Relaxed structures: CdSe0.125Te0.875/Hg0.5Mg0.5S0.125Se0.125Te0.75 on CdTe(001)

Each layer is strained to the substrate's lattice, and an alloy is one quasirandom cell.

Bulk Hg0.5Mg0.5S0.125Se0.125Te0.75, strained in its (001) plane (8 Hg, 8 Mg, 2 S, 2 Se and 12 Te atoms), relaxed in r2SCAN+rVV10:
32
Lattice="9.232 0 0 0 9.232 0 0 0 12.1281" pbc="T T T"
Mg 0.054 4.788 0.642
Mg 4.562 4.635 0.788
Hg 0.024 9.162 0.782
Mg 4.388 9.171 0.979
Te 6.967 4.71 2.232
Te 2.255 4.632 2.324
Te 6.893 9.129 2.301
S 2.302 9.162 2.308
Mg 2.281 2.073 3.535
Mg 2.192 7.1 3.703
Hg 6.9 2.315 3.771
Mg 7.099 6.92 3.979
Te 0.085 2.272 5.24
Te 4.569 6.908 5.208
Se 0.106 6.988 5.248
Te 4.487 2.271 5.273
Hg 0.123 4.684 6.725
Mg 4.598 4.618 6.773
Hg 0.149 9.21 6.866
Hg 4.483 9.167 6.895
Te 6.96 4.646 8.291
Te 6.951 9.206 8.324
Te 2.362 4.692 8.407
S 2.294 9.164 8.372
Hg 2.351 2.162 9.74
Mg 2.191 7.155 9.811
Hg 6.936 2.305 9.896
Hg 6.95 6.938 9.978
Se 0.1 6.945 11.343
Te 0.079 2.311 11.415
Te 4.501 6.971 11.412
Te 4.589 2.229 11.488

A superlattice of the two layers (24 Cd, 10 Hg, 14 Mg, 3 S, 7 Se and 38 Te atoms), relaxed in r2SCAN:
96
Lattice="9.232 0 0 0 9.232 0 0 0 37.4342" pbc="T T T"
Cd 4.567 4.636 0.724
Cd 0.075 4.697 0.716
Cd 4.525 0.006 0.87
Cd 0.102 9.184 0.866
Te 6.932 4.608 2.301
Se 2.32 0.014 2.414
Te 6.924 0.011 2.382
Te 2.324 4.621 2.424
Cd 6.918 6.9 3.948
Cd 2.327 7.032 3.921
Cd 2.39 2.221 3.964
Cd 6.85 2.331 4.006
Te 0.015 2.299 5.539
Se 4.611 2.3 5.52
Te 0.014 6.935 5.554
Te 4.615 6.933 5.575
Cd 4.626 0.109 7.09
Cd 4.614 4.508 7.077
Cd 9.231 0.007 7.187
Cd 0.013 4.61 7.166
Te 2.336 0.013 8.775
Te 6.904 0.013 8.78
Te 2.336 4.599 8.773
Te 6.908 4.6 8.776
Cd 2.304 2.309 10.424
Cd 6.933 2.298 10.436
Cd 2.317 6.918 10.401
Cd 6.923 6.93 10.416
Te 0.01 2.287 12.074
Te 4.611 2.285 12.056
Te 0.013 6.931 12.077
Te 4.611 6.935 12.058
Cd 4.636 4.609 13.653
Cd 9.206 4.597 13.703
Cd 4.53 9.227 13.717
Cd 0.094 0.006 13.756
Se 2.333 0.019 15.264
Te 6.907 0.011 15.278
Te 2.33 4.58 15.277
Te 6.895 4.575 15.356
Cd 2.356 7.013 16.741
Cd 2.431 2.204 16.842
Cd 6.9 6.95 16.912
Cd 6.794 2.244 17.006
Te 0.049 2.294 18.406
Te 0.067 6.889 18.409
Se 4.552 2.23 18.524
Te 4.564 6.956 18.493
Mg 4.566 4.488 19.853
Mg 4.38 0.076 20.03
Mg 0.031 4.586 19.983
Hg 0.023 9.212 20.008
Te 6.892 4.661 21.436
Te 2.329 4.605 21.506
S 2.353 9.213 21.47
Te 6.834 9.172 21.466
Mg 2.306 2.078 22.765
Mg 2.215 7.13 22.848
Hg 6.844 2.295 23.034
Mg 7.059 6.932 23.109
Te 0.075 2.268 24.43
Te 4.559 6.906 24.408
Se 0.092 6.991 24.365
Te 4.458 2.278 24.555
Hg 0.116 4.704 25.898
Mg 4.578 4.647 26.018
Hg 0.14 9.188 26.048
Hg 4.486 9.141 26.125
Te 6.958 4.647 27.502
Te 2.33 4.703 27.625
S 2.276 9.16 27.592
Te 6.959 9.196 27.55
Hg 2.346 2.164 28.98
Mg 2.176 7.161 29.029
Hg 6.934 2.306 29.122
Hg 6.947 6.924 29.211
Se 0.103 6.936 30.581
Te 4.487 6.981 30.64
Te 4.585 2.244 30.733
Te 0.074 2.32 30.661
Mg 0.065 4.794 32.029
Hg 0.021 9.157 32.14
Mg 4.564 4.661 32.163
Mg 4.384 9.172 32.349
Te 6.975 4.729 33.603
Te 2.261 4.668 33.716
Te 6.895 9.13 33.675
S 2.301 9.179 33.696
Mg 2.268 2.099 34.92
Hg 6.949 2.328 35.14
Mg 2.179 7.136 35.116
Mg 7.096 6.923 35.359
Te 4.511 2.275 36.605
Te 4.574 6.984 36.604
Te 0.102 2.271 36.665
Se 0.088 6.99 36.692
